Relaxed surfaces of CaBi2O6 (P-31m)

Miller indices refer to the conventional cell with roughly a = 5.5 Å, c = 4.9 Å. A slab's termination, or an adsorbate's site, needn't be the most stable one. Unless it was free, the lattice is the bulk crystal's, which may come from another functional.

A (10-12) slab (20 Bi, 10 Ca and 60 O atoms), relaxed in r2SCAN+rVV10 with the first 32 atoms held:
90
Lattice="5.5241 0 0 0 21.5367 0 0 0 25.9949" pbc="T T F"
Bi 0 9.068 11.168
Bi 0 19.836 11.168
O 0.994 0.128 11.509
O 0.994 10.896 11.509
O 1.768 5.598 11.676
O 1.768 16.366 11.676
Ca 0 2.267 11.9
Ca 0 13.035 11.9
O 3.756 9.704 12.124
O 3.756 20.472 12.124
O 4.53 4.406 12.291
O 4.53 15.174 12.291
Bi 0 6.234 12.632
Bi 0 17.002 12.632
O 0.775 8.175 12.914
O 0.775 18.943 12.914
O 1.987 2.877 13.081
O 1.987 13.645 13.081
Bi 2.762 4.817 13.363
Bi 2.762 15.586 13.363
O 3.756 6.645 13.704
O 3.756 17.414 13.704
O 4.53 1.347 13.871
O 4.53 12.116 13.871
Ca 2.762 8.784 14.095
Ca 2.762 19.553 14.095
O 0.994 5.453 14.319
O 0.994 16.222 14.319
O 1.768 0.155 14.486
O 1.768 10.924 14.486
Bi 2.762 1.983 14.827
Bi 2.762 12.752 14.827
Bi 4.8 4.297 7.236
O 3.986 13.334 7.376
O 3.621 2.514 7.523
O 1.726 6.48 7.613
O 1.804 16.877 7.75
Bi 5.314 14.997 7.834
O 0.679 2.994 7.992
Ca 5.171 0.951 8.348
O 0.956 5.8 8.421
O 0.785 17.014 8.645
O 2.056 11.419 8.707
O 1.882 0.695 8.841
O 3.782 4.789 8.959
Bi 2.802 13.329 9.001
Bi 2.472 2.949 9.22
O 3.762 15.234 9.259
O 0.907 14.036 9.395
O 4.481 20.439 9.426
O 4.429 9.615 9.491
Ca 2.8 6.642 9.746
Ca 2.774 17.331 9.817
O 1.735 8.653 10.102
O 1.777 19.435 10.127
O 4.015 1.499 10.383
Bi 2.77 10.472 10.396
Bi 2.781 21.292 10.408
O 3.595 12.466 10.711
O 4.797 7.088 10.895
O 4.767 17.878 10.898
O 3.489 3.964 15.1
O 3.52 14.71 15.097
O 4.691 20.123 15.284
Bi 5.516 0.58 15.599
O 4.271 9.552 15.612
Bi 5.506 11.296 15.587
O 1.027 2.399 15.893
O 0.985 13.153 15.868
Ca 5.486 4.41 16.249
Ca 5.513 15.258 16.178
O 3.857 1.436 16.504
O 3.805 12.149 16.569
O 1.855 18.552 16.6
O 4.524 17.354 16.736
Bi 0.29 8.102 16.775
O 4.504 6.263 17.036
Bi 5.484 19.259 16.994
O 0.881 10.356 17.154
O 0.706 21.169 17.288
O 1.977 15.574 17.35
O 1.806 5.251 17.574
Ca 3.115 10.1 17.647
O 2.083 8.057 18.003
O 0.958 15.711 18.245
Bi 2.972 17.591 18.161
O 1.036 4.571 18.382
O 4.665 8.537 18.472
O 4.3 19.254 18.619
Bi 3.487 6.754 18.759
